Relaxed structures: I4/mmm TiGa3(101) on P42/mnm MoO2(101)

3 cells of TiGa3(101) on 2 of MoO2(101), with [13-1] along [1-1-1]; the film is strained by +3.6% and −0.3% in the plane and −0.5% along its normal. The learned potential PET-MAD placed the film on the substrate, for up to three pairs of terminations. DFT then relaxed up to 6 Å on each side of the interface, with the rest of the substrate held and the rest of the film rigid, and the same atoms of each slab alone.

The interface (36 Ga, 20 Mo, 40 O and 12 Ti atoms), relaxed in r2SCAN+rVV10:
108
Lattice="4.912 5.6079 0 -4.912 5.6079 0 0 0 38.4" pbc="T T F"
O 1.121 1.42 6.908
O -3.574 4.228 6.909
O 1.338 4.228 6.909
O 1.121 7.028 6.908
Mo 2.301 2.648 7.646
Mo -4.751 5.453 7.646
Mo 0.161 5.453 7.646
Mo 2.301 8.256 7.646
O -1.099 3.932 8.105
O -1.356 6.737 8.106
O 3.556 6.737 8.106
O -1.099 9.54 8.105
O 1.376 3.062 9.257
O -3.831 5.865 9.259
O 1.081 5.865 9.259
O 1.376 8.67 9.257
Mo -0.062 4.297 9.816
Mo -2.392 7.101 9.819
Mo 2.52 7.101 9.819
Mo -0.062 9.905 9.816
O -0.988 2.633 10.577
O -1.465 5.438 10.578
O 3.447 5.438 10.578
O -0.988 8.241 10.577
O 0.985 4.268 11.607
O -3.437 7.075 11.606
O 1.475 7.075 11.606
O 0.985 9.876 11.607
Mo 0 2.611 12.351
Mo -2.456 5.415 12.351
Mo 2.456 5.415 12.351
Mo 0 8.219 12.351
O -1.386 3.84 12.913
O -1.061 6.642 12.91
O 3.843 6.651 12.934
O -1.379 9.455 12.925
O 1.065 3.038 13.978
O 1.405 5.838 13.991
O -3.52 5.852 13.977
O 1.056 8.635 13.978
Mo -2.444 4.27 14.535
Mo -0.054 7.07 14.55
Mo -0.024 1.474 14.563
Mo 2.503 4.264 14.564
O -1.504 2.605 15.324
O -0.937 5.383 15.325
O -1.476 8.197 15.264
O 3.968 5.395 15.372
O 0.989 1.426 16.347
O 1.441 4.181 16.327
O -3.438 4.269 16.288
O 0.878 6.997 16.345
Mo 2.22 8.164 17.036
Mo -0.039 5.088 17.136
Mo -2.415 8.093 17.214
Mo 0.005 11.102 17.22
O -1.415 6.48 17.61
O -1.209 9.543 17.634
O 3.517 6.748 17.71
O -1.08 3.644 17.781
Ga -3.604 4.22 19.038
Ga 1.228 6.228 19.028
Ga 1.103 2.493 19.22
Ti -1.639 2.364 19.297
Ti 3.269 4.17 19.513
Ti -1.72 6.344 19.504
Ga 0.299 0.489 20.56
Ga 0.297 4.378 20.627
Ga 0.308 8.049 20.614
Ga -2.373 4.29 21.334
Ga 2.507 6.175 21.343
Ga -2.382 8.058 21.482
Ga -0.453 2.433 22.325
Ga -0.442 6.187 22.322
Ga -0.436 9.912 22.312
Ti 1.61 4.321 23.11
Ti -3.303 6.163 23.081
Ti 1.655 8.051 23.085
Ga -1.265 4.311 24.029
Ga 3.648 6.166 24.024
Ga -1.254 8.051 24.045
Ga 0.813 2.438 24.841
Ga 0.813 6.176 24.841
Ga 0.813 9.915 24.841
Ga -2.027 2.442 25.691
Ga 2.885 4.311 25.691
Ga -2.027 6.181 25.691
Ti 0.043 0.57 26.556
Ti 0.043 4.309 26.556
Ti 0.043 8.047 26.556
Ga 2.111 2.443 27.413
Ga -2.801 4.313 27.413
Ga 2.111 6.182 27.413
Ga -0.769 2.439 28.265
Ga -0.769 6.178 28.265
Ga -0.769 9.917 28.265
Ga 1.294 4.314 29.029
Ga -3.618 6.183 29.029
Ga 1.294 8.052 29.029
Ti -1.532 4.309 30.005
Ti 3.38 6.178 30.005
Ti -1.532 8.048 30.005
Ga 0.343 2.444 30.904
Ga 0.343 6.183 30.904
Ga 0.343 9.921 30.904
Ga 2.013 4.315 31.519
Ga -2.899 6.184 31.519
Ga 2.013 8.053 31.519

The strained slab of I4/mmm TiGa3(101) alone (36 Ga and 12 Ti atoms), relaxed in r2SCAN+rVV10:
48
Lattice="4.912 5.6079 0 -4.912 5.6079 0 0 0 25.6" pbc="T T F"
Ga 1.328 2.357 6.458
Ga -3.586 4.225 6.46
Ga 1.326 6.095 6.459
Ti -1.834 2.356 7.302
Ti 3.078 4.226 7.302
Ti -1.834 6.095 7.302
Ga 0.141 0.488 7.791
Ga 0.141 4.225 7.791
Ga 0.141 7.964 7.792
Ga -2.639 4.225 8.985
Ga 2.272 6.095 8.984
Ga -2.639 7.964 8.984
Ga -0.506 2.357 9.759
Ga -0.506 6.095 9.759
Ga -0.505 9.835 9.759
Ti 1.527 4.225 10.666
Ti -3.385 6.095 10.666
Ti 1.527 7.964 10.666
Ga -1.264 4.227 11.508
Ga 3.648 6.096 11.508
Ga -1.264 7.965 11.507
Ga 0.779 2.355 12.385
Ga 0.779 6.094 12.385
Ga 0.779 9.832 12.385
Ga -2.06 2.36 13.235
Ga 2.852 4.229 13.235
Ga -2.06 6.098 13.235
Ti 0.009 0.488 14.1
Ti 0.009 4.226 14.1
Ti 0.009 7.965 14.1
Ga -2.834 4.23 14.956
Ga 2.078 6.099 14.956
Ga -2.834 7.969 14.956
Ga -0.803 2.357 15.809
Ga -0.803 6.096 15.809
Ga -0.802 9.834 15.809
Ga 1.26 4.231 16.573
Ga -3.652 6.1 16.573
Ga 1.26 7.97 16.573
Ti -1.565 4.226 17.549
Ti 3.347 6.096 17.549
Ti -1.565 7.965 17.549
Ga 0.31 2.361 18.448
Ga 0.31 6.1 18.448
Ga 0.31 9.839 18.448
Ga 1.98 4.232 19.063
Ga -2.932 6.101 19.063
Ga 1.98 7.971 19.063

The interface (36 Ga, 20 Mo, 40 O and 12 Ti atoms), relaxed in r2SCAN+rVV10:
108
Lattice="4.912 5.6079 0 -4.912 5.6079 0 0 0 38.4" pbc="T T F"
O 1.121 1.42 6.769
O -3.574 4.228 6.77
O 1.338 4.228 6.77
O 1.121 7.028 6.769
Mo 2.301 2.648 7.507
Mo -4.751 5.453 7.507
Mo 0.161 5.453 7.507
Mo 2.301 8.256 7.507
O -1.099 3.932 7.966
O -1.356 6.737 7.968
O 3.556 6.737 7.968
O -1.099 9.54 7.966
O 1.376 3.062 9.118
O -3.831 5.865 9.12
O 1.081 5.865 9.12
O 1.376 8.67 9.118
Mo -0.062 4.297 9.677
Mo -2.392 7.101 9.68
Mo 2.52 7.101 9.68
Mo -0.062 9.905 9.677
O -0.988 2.633 10.438
O -1.465 5.438 10.439
O 3.447 5.438 10.439
O -0.988 8.241 10.438
O 0.985 4.268 11.468
O -3.437 7.075 11.467
O 1.475 7.075 11.467
O 0.985 9.876 11.468
Mo 0 2.611 12.213
Mo -2.456 5.415 12.213
Mo 2.456 5.415 12.213
Mo 0 8.219 12.213
O -1.4 3.833 12.767
O -1.053 6.635 12.765
O 3.848 6.642 12.772
O -1.398 9.442 12.78
O 1.041 3.048 13.844
O -3.513 5.852 13.83
O 1.042 8.656 13.842
O 1.419 5.855 13.851
Mo -0.035 1.476 14.418
Mo -2.438 4.282 14.414
Mo 2.484 4.269 14.431
Mo -0.03 7.077 14.416
O -1.519 2.592 15.141
O -0.937 5.377 15.104
O -1.518 8.164 15.106
O 3.971 5.378 15.152
O 0.99 1.447 16.159
O 1.437 4.243 16.207
O -3.437 4.303 16.173
O 0.97 7.091 16.208
Mo -0.075 5.233 16.984
Mo -2.409 8.057 16.994
Mo 2.417 8.109 16.987
Mo -0.024 10.955 17.018
O -1.122 9.419 17.335
O -1.118 3.803 17.413
O -1.339 6.59 17.386
O 3.534 6.627 17.359
Ga 0.723 1.717 19.049
Ga 0.681 9.132 19.018
Ga 1.28 5.476 19.237
Ga 2.602 3.414 19.653
Ga 2.601 7.502 19.716
Ga -2.534 5.43 19.925
Ti 4.323 5.435 20.6
Ti -0.528 3.673 20.659
Ti -0.547 7.248 20.702
Ga 1.481 1.765 21.568
Ga 1.468 9.139 21.572
Ga 1.464 5.456 21.701
Ga -1.319 1.727 22.362
Ga -1.352 5.446 22.445
Ga -1.338 9.187 22.366
Ga -4.208 5.453 23.196
Ga 0.687 3.558 23.26
Ga 0.688 7.348 23.259
Ti -2.156 3.576 24.112
Ti 2.764 5.458 24.085
Ti -2.16 7.328 24.107
Ga -0.099 1.719 24.983
Ga -0.099 5.458 24.983
Ga -0.099 9.196 24.983
Ga 1.978 3.584 25.833
Ga -2.933 5.453 25.833
Ga 1.978 7.322 25.833
Ga -0.861 3.588 26.683
Ga 4.051 5.457 26.683
Ga -0.861 7.327 26.683
Ti 1.216 1.717 27.522
Ti 1.216 5.455 27.522
Ti 1.216 9.194 27.522
Ga -1.657 5.457 28.436
Ga 3.255 7.327 28.436
Ga -1.657 9.196 28.436
Ga 0.44 3.587 29.196
Ga -4.472 5.457 29.196
Ga 0.44 7.326 29.196
Ga -2.305 3.585 30.254
Ga 2.607 5.455 30.254
Ga -2.305 7.324 30.254
Ti -0.322 1.717 30.889
Ti -0.322 5.456 30.889
Ti -0.322 9.194 30.889
Ga 1.536 3.586 31.697
Ga -3.376 5.456 31.697
Ga 1.536 7.325 31.697

The strained slab of I4/mmm TiGa3(101) alone (36 Ga and 12 Ti atoms), relaxed in r2SCAN+rVV10:
48
Lattice="4.912 5.6079 0 -4.912 5.6079 0 0 0 25.6" pbc="T T F"
Ga 0.873 1.741 6.472
Ga 0.865 5.48 6.47
Ga 0.871 9.22 6.472
Ga 2.48 3.614 7.113
Ga -2.428 5.48 7.112
Ga 2.479 7.347 7.113
Ti -0.585 3.609 8.008
Ti 4.328 5.481 8.008
Ti -0.585 7.351 8.008
Ga 1.459 1.742 8.993
Ga 1.458 5.481 8.992
Ga 1.459 9.22 8.993
Ga -1.359 1.741 9.755
Ga -1.358 5.48 9.755
Ga -1.359 9.219 9.755
Ga 0.664 3.612 10.611
Ga -4.248 5.481 10.612
Ga 0.664 7.35 10.611
Ti -2.183 3.61 11.483
Ti 2.729 5.48 11.483
Ti -2.183 7.349 11.483
Ga -0.131 1.744 12.357
Ga -0.131 5.483 12.357
Ga -0.131 9.221 12.357
Ga 1.946 3.609 13.206
Ga -2.965 5.478 13.206
Ga 1.946 7.347 13.206
Ga -0.893 3.613 14.056
Ga 4.019 5.482 14.056
Ga -0.893 7.352 14.056
Ti 1.184 1.742 14.896
Ti 1.184 5.48 14.896
Ti 1.184 9.219 14.896
Ga -1.689 5.482 15.809
Ga 3.223 7.351 15.809
Ga -1.689 9.221 15.809
Ga 0.408 3.612 16.57
Ga -4.504 5.482 16.57
Ga 0.408 7.351 16.57
Ga -2.337 3.61 17.628
Ga 2.575 5.479 17.628
Ga -2.337 7.349 17.628
Ti -0.354 1.742 18.263
Ti -0.354 5.481 18.263
Ti -0.354 9.219 18.263
Ga 1.504 3.611 19.07
Ga -3.408 5.481 19.07
Ga 1.504 7.35 19.07
